Relaxed structures: Fm-3m SrSe(100) on Ibam Ba2ZnBi2(010)

5 cells of SrSe(100) on 2 of Ba2ZnBi2(010), with [031] along [101]; the film is strained by +4.5% and +1.5% in the plane and −0.8% along its normal. The learned potential PET-MAD placed the film on the substrate, for up to three pairs of terminations. DFT then relaxed up to 6 Å on each side of the interface, with the rest of the substrate held and the rest of the film rigid, and the same atoms of each slab alone.

The interface (32 Ba, 32 Bi, 30 Se, 30 Sr and 16 Zn atoms), relaxed in r2SCAN+rVV10:
140
Lattice="7.094 7.3039 0 -7.094 7.3039 0 0 0 57.6" pbc="T T F"
Ba 0.004 1.566 6.757
Ba -3.549 5.75 6.755
Ba 3.545 5.75 6.755
Ba 0.004 8.87 6.757
Bi -0.001 5.175 7.011
Bi -3.544 9.451 7.01
Bi 3.55 9.451 7.01
Bi -0.001 12.478 7.011
Zn -1.774 3.657 8.665
Zn 1.774 3.661 8.668
Zn -1.774 10.961 8.665
Zn 1.774 10.964 8.668
Bi 0.003 2.123 10.263
Bi -3.546 5.183 10.264
Bi 3.547 5.183 10.264
Bi 0.003 9.427 10.263
Ba 0 5.791 10.618
Ba -3.547 8.817 10.618
Ba 3.547 8.817 10.618
Ba 0 13.095 10.618
Ba 0 2.139 13.916
Ba -3.547 5.165 13.916
Ba 3.547 5.165 13.916
Ba 0 9.443 13.916
Bi 0 5.776 14.241
Bi -3.547 8.831 14.241
Bi 3.547 8.831 14.241
Bi 0 13.08 14.241
Zn -5.321 7.304 15.864
Zn -1.774 7.304 15.864
Zn 1.774 7.304 15.864
Zn 5.321 7.304 15.864
Bi 0 1.528 17.487
Bi -3.547 5.776 17.487
Bi 3.547 5.776 17.487
Bi 0 8.831 17.487
Ba 0 5.165 17.812
Ba -3.547 9.443 17.812
Ba 3.547 9.443 17.812
Ba 0 12.469 17.812
Ba 0 1.513 21.11
Ba -3.547 5.791 21.11
Ba 3.547 5.791 21.11
Ba 0 8.817 21.11
Bi 0 5.179 21.434
Bi -3.547 9.428 21.434
Bi 3.547 9.428 21.434
Bi 0 12.483 21.434
Zn -1.774 3.652 23.058
Zn 1.774 3.652 23.058
Zn -1.774 10.956 23.058
Zn 1.774 10.956 23.058
Bi 0 2.124 24.681
Bi -3.547 5.179 24.681
Bi 3.547 5.179 24.681
Bi 0 9.428 24.681
Ba 0 5.791 25.005
Ba -3.547 8.817 25.005
Ba 3.547 8.817 25.005
Ba 0 13.095 25.005
Ba 0.001 2.125 28.332
Ba -3.549 5.177 28.278
Ba 3.54 5.175 28.332
Ba -0.004 9.427 28.278
Bi 0.016 5.775 28.604
Bi -3.57 8.828 28.601
Bi 3.57 8.867 28.657
Bi -0.03 13.039 28.658
Zn -1.776 7.302 30.197
Zn -5.367 7.292 30.253
Zn 1.813 7.309 30.255
Zn 5.318 7.301 30.312
Bi -3.488 5.737 31.823
Bi -0.066 8.87 31.821
Bi 0.067 1.397 32.006
Bi 3.473 5.904 32.011
Ba -3.561 9.317 32.15
Ba 3.565 9.588 32.148
Ba 0.008 5.287 32.156
Ba -0.024 12.322 32.153
Se 1.788 10.943 35.175
Se -1.279 2.344 35.39
Sr -2.658 5.234 35.361
Se 0.333 6.401 35.395
Sr 3.211 7.717 35.397
Se -3.868 8.229 35.393
Sr -0.878 9.388 35.36
Se -2.243 12.294 35.392
Sr 0.343 14.241 35.387
Sr 1.796 3.674 35.519
Se 3.184 7.989 38.445
Sr 1.781 10.965 38.369
Se 0.382 13.944 38.44
Sr -1.123 2.242 38.453
Se 1.783 3.664 38.502
Sr 4.691 5.086 38.454
Se -2.528 5.159 38.465
Sr 0.34 6.554 38.478
Sr -3.873 8.075 38.477
Se -1.005 9.47 38.465
Se -1.056 2.201 41.555
Sr 1.781 3.662 41.555
Sr -2.475 5.123 41.555
Se 4.619 5.123 41.555
Se 0.362 6.584 41.555
Se -3.894 8.044 41.555
Sr 3.2 8.044 41.555
Sr -1.056 9.505 41.555
Se 1.781 10.966 41.555
Sr 0.362 13.887 41.555
Sr -1.056 2.201 44.656
Se 1.781 3.662 44.656
Se -2.475 5.123 44.656
Sr 4.619 5.123 44.656
Sr 0.362 6.584 44.656
Sr -3.894 8.044 44.656
Se 3.2 8.044 44.656
Se -1.056 9.505 44.656
Sr 1.781 10.966 44.656
Se 0.362 13.887 44.656
Se -1.057 2.204 47.742
Se 4.618 5.125 47.742
Se 0.362 6.586 47.742
Se -3.895 8.047 47.742
Se 1.781 10.969 47.742
Sr 1.787 3.668 47.768
Sr -2.469 5.129 47.768
Sr 3.206 8.05 47.768
Sr -1.05 9.511 47.768
Sr 0.368 13.893 47.768
Sr -1.056 2.203 50.773
Sr 4.619 5.125 50.773
Sr 0.363 6.585 50.773
Sr -3.894 8.046 50.773
Sr 1.782 10.968 50.773
Se 1.781 3.663 50.855
Se -2.475 5.124 50.855
Se 3.2 8.046 50.855
Se -1.057 9.506 50.855
Se 0.362 13.889 50.855

The strained slab of Fm-3m SrSe(100) alone (30 Se and 30 Sr atoms), relaxed in r2SCAN+rVV10:
60
Lattice="7.094 7.3039 0 -7.094 7.3039 0 0 0 28.8" pbc="T T F"
Se -1.057 2.199 6.651
Sr 1.781 3.659 6.733
Sr -2.476 5.119 6.733
Se 4.618 5.12 6.651
Se 0.362 6.581 6.651
Se -3.895 8.042 6.651
Sr 3.2 8.041 6.733
Sr -1.057 9.502 6.733
Se 1.78 10.963 6.651
Sr 0.362 13.884 6.733
Sr -1.057 2.199 9.737
Sr 4.618 5.121 9.737
Sr 0.361 6.581 9.737
Sr -3.895 8.042 9.737
Sr 1.78 10.964 9.737
Se 1.779 3.661 9.763
Se -2.477 5.122 9.763
Se 3.198 8.043 9.763
Se -1.059 9.504 9.763
Se 0.36 13.886 9.763
Se -1.058 2.197 12.849
Sr 1.78 3.658 12.849
Sr -2.476 5.119 12.849
Se 4.618 5.119 12.849
Se 0.361 6.58 12.849
Se -3.895 8.04 12.849
Sr 3.199 8.04 12.849
Sr -1.058 9.501 12.849
Se 1.78 10.962 12.849
Sr 0.361 13.883 12.849
Sr -1.058 2.197 15.95
Se 1.78 3.658 15.95
Se -2.476 5.119 15.95
Sr 4.618 5.119 15.95
Sr 0.361 6.58 15.95
Sr -3.895 8.04 15.95
Se 3.199 8.04 15.95
Se -1.058 9.501 15.95
Sr 1.78 10.962 15.95
Se 0.361 13.883 15.95
Se -1.058 2.2 19.036
Se 4.617 5.121 19.036
Se 0.361 6.582 19.036
Se -3.896 8.043 19.036
Se 1.779 10.964 19.036
Sr 1.786 3.664 19.061
Sr -2.47 5.125 19.061
Sr 3.205 8.046 19.061
Sr -1.052 9.507 19.061
Sr 0.367 13.889 19.061
Sr -1.057 2.199 22.067
Se 1.78 3.659 22.149
Se -2.477 5.12 22.149
Sr 4.618 5.121 22.067
Sr 0.362 6.581 22.067
Sr -3.895 8.042 22.067
Se 3.199 8.041 22.149
Se -1.058 9.502 22.149
Sr 1.78 10.964 22.067
Se 0.361 13.885 22.149
